Relaxed surfaces of Cr2B (I4/mcm)

Miller indices refer to the conventional cell with roughly a = 5.2 Å, c = 4.3 Å. A slab's termination, or an adsorbate's site, needn't be the most stable one. Unless it was free, the lattice is the bulk crystal's, which may come from another functional.

A (521) slab (24 B and 48 Cr atoms), relaxed in r2SCAN:
72
Lattice="7.321 0 0 -1.7179 8.1724 0 0 0 24.926" pbc="T T F"
B 2.87 1.495 7.295
Cr 4.564 0.131 7.414
Cr 3.894 6.094 7.424
Cr 1.713 5.894 7.535
B 4.378 2.285 7.638
Cr 2.688 3.549 7.746
B 6.505 3.303 8.142
Cr 0.913 1.957 8.175
B 0.692 4.089 8.166
Cr 0.441 7.879 8.265
Cr 5.319 7.761 8.392
Cr -0.821 5.486 8.512
Cr 4.68 3.91 8.994
Cr 5.807 1.538 9.051
B 2.968 5.231 9.088
Cr 3.342 1.553 9.376
B 4.576 6.041 9.447
Cr 2.83 7.369 9.402
Cr 1.011 5.755 9.922
B -0.693 7.092 9.967
Cr 2.157 3.454 10.085
Cr -0.224 3.441 10.193
Cr 0.938 1.053 10.267
B 0.95 7.909 10.372
B 4.727 0.803 10.865
Cr 4.731 7.688 10.91
Cr 5.906 5.302 11.044
Cr 3.47 5.292 11.124
B 6.394 1.664 11.243
Cr 4.633 2.924 11.207
Cr 2.816 1.404 11.845
B 1.052 2.664 11.786
Cr -0.17 7.169 12.039
Cr 2.269 7.197 11.987
B 2.753 3.534 12.197
Cr 1.011 4.8 12.17
B 4.761 4.546 12.729
Cr 6.502 3.28 12.756
Cr 0.363 0.911 12.887
Cr 5.245 0.884 12.939
B -0.86 5.416 13.14
Cr 4.698 6.676 13.081
Cr 2.88 5.156 13.719
B 1.12 6.416 13.683
Cr 4.044 2.788 13.802
Cr 1.608 2.778 13.882
Cr 2.782 0.392 14.016
B 2.787 7.278 14.061
B 6.564 0.171 14.554
Cr 0.417 4.639 14.733
Cr -0.745 7.027 14.659
Cr 5.357 4.627 14.841
B 0.885 0.988 14.959
Cr 6.503 2.326 15.004
Cr 4.683 0.711 15.524
B 2.938 2.04 15.479
Cr 4.172 6.528 15.55
B 4.546 2.849 15.838
Cr 2.834 4.17 15.932
Cr 1.707 6.542 15.875
Cr 1.014 2.594 16.414
Cr 2.195 0.319 16.534
Cr 7.073 0.201 16.661
B -0.499 3.991 16.76
B 1.008 4.777 16.784
Cr -0.721 6.124 16.751
Cr 4.826 4.531 17.18
B 3.136 5.795 17.288
Cr 5.801 2.187 17.391
Cr 3.62 1.987 17.502
Cr 2.949 7.949 17.512
B 4.643 6.585 17.631

A (213) slab (18 B and 36 Cr atoms), relaxed in r2SCAN:
54
Lattice="4.1896 0 0 -1.0754 10.9896 0 0 0 24.5055" pbc="T T F"
B -0.342 10.77 7.301
Cr 2.746 0.388 7.36
Cr -0.494 5.277 7.603
Cr 0.395 8.83 7.609
Cr 2.752 2.803 7.792
B 0.659 3.43 7.836
B 0.644 6.889 8.419
Cr 2.713 7.497 8.445
Cr 0.586 1.452 8.507
Cr 1.684 5.083 8.646
Cr 2.591 9.919 8.785
B 0.499 10.546 8.937
B 1.587 3.107 9.559
Cr 3.702 3.697 9.673
Cr 2.683 1.238 9.827
Cr 0.552 8.547 9.826
Cr -0.476 6.072 10.096
B 1.61 6.676 10.131
B 1.62 10.226 10.754
Cr -0.493 10.845 10.819
Cr 2.675 8.332 11.044
Cr 1.644 4.692 11.061
Cr 0.603 2.178 11.247
B 2.692 2.786 11.37
B 2.708 6.36 12.005
Cr 0.616 6.957 12.072
Cr -0.434 4.477 12.245
Cr 2.697 0.817 12.261
Cr 0.572 9.327 12.434
B 2.669 9.925 12.501
B 3.76 2.508 13.135
Cr 1.66 3.117 13.259
Cr 0.619 0.603 13.444
Cr 2.702 7.953 13.462
Cr 1.681 5.439 13.686
B -0.432 6.058 13.752
B -0.422 9.608 14.374
Cr 1.664 10.212 14.409
Cr 3.769 4.057 14.679
Cr 0.636 7.737 14.679
Cr 2.75 1.598 14.832
B 0.676 2.188 14.946
B 0.689 5.738 15.568
Cr 2.787 6.365 15.721
Cr 0.579 0.212 15.859
Cr 1.677 3.842 15.999
Cr 2.665 8.787 16.06
B 0.543 9.395 16.086
B 1.605 1.865 16.669
Cr 3.701 2.491 16.714
Cr 2.757 0.017 16.902
Cr 0.792 7.455 16.896
Cr 3.706 4.907 17.146
B 1.53 5.514 17.204

A (431) slab (22 B and 44 Cr atoms), relaxed in r2SCAN:
66
Lattice="4.1896 0 0 -0.851 13.3098 0 0 0 24.885" pbc="T T F"
Cr 2.86 1.82 7.403
B 1.715 3.617 7.35
Cr 1.635 9.975 7.532
B 0.815 2.174 7.56
Cr -0.517 8.826 7.787
Cr 3.785 3.92 7.868
Cr -0.385 11.348 8.268
B 2.684 13.229 8.259
Cr -0.394 6.508 8.431
Cr 1.718 5.314 8.608
B 1.717 11.818 8.584
Cr 1.439 0.324 8.679
Cr 1.676 7.915 8.997
B 0.561 9.743 9.333
Cr 1.669 2.968 9.381
Cr 3.726 1.759 9.498
B -0.428 8.174 9.775
Cr 2.662 10.09 9.822
Cr 3.759 4.441 10.084
B 2.667 6.354 10.249
Cr 2.752 12.698 10.312
Cr 0.638 11.547 10.583
B 1.676 4.686 10.689
Cr 0.582 6.539 10.804
Cr 1.584 0.893 11.042
B 0.513 2.783 11.191
Cr 0.622 9.198 11.361
B 3.698 1.141 11.625
Cr 2.66 8.037 11.64
Cr 2.639 3.015 11.757
Cr 2.759 10.682 12.142
B 1.686 12.559 12.208
Cr 2.676 5.689 12.306
Cr 0.551 4.497 12.579
B 0.69 10.936 12.677
Cr -0.384 12.813 12.743
Cr 0.587 7.171 13.127
Cr 0.566 2.149 13.245
B -0.472 9.044 13.26
Cr 2.605 0.988 13.524
B 2.713 7.402 13.694
Cr 1.643 9.292 13.843
Cr 2.644 3.646 14.081
B 1.551 5.5 14.196
Cr 1.737 11.948 14.301
B 0.56 3.831 14.636
Cr -0.376 10.797 14.573
Cr 3.657 5.744 14.801
Cr 0.564 0.095 15.063
B 3.654 2.012 15.11
Cr -0.5 8.426 15.387
Cr 1.557 7.218 15.504
B 2.666 0.442 15.552
Cr 1.55 2.271 15.888
Cr 1.787 9.861 16.206
Cr 1.508 4.871 16.277
B 0.658 11.678 16.301
Cr 3.621 3.677 16.454
B -0.309 10.266 16.626
Cr 2.761 12.147 16.617
Cr 3.631 6.265 17.017
Cr 3.743 1.359 17.098
B 2.411 8.012 17.325
Cr 1.591 0.211 17.352
B 1.511 6.568 17.535
Cr 0.366 8.365 17.482
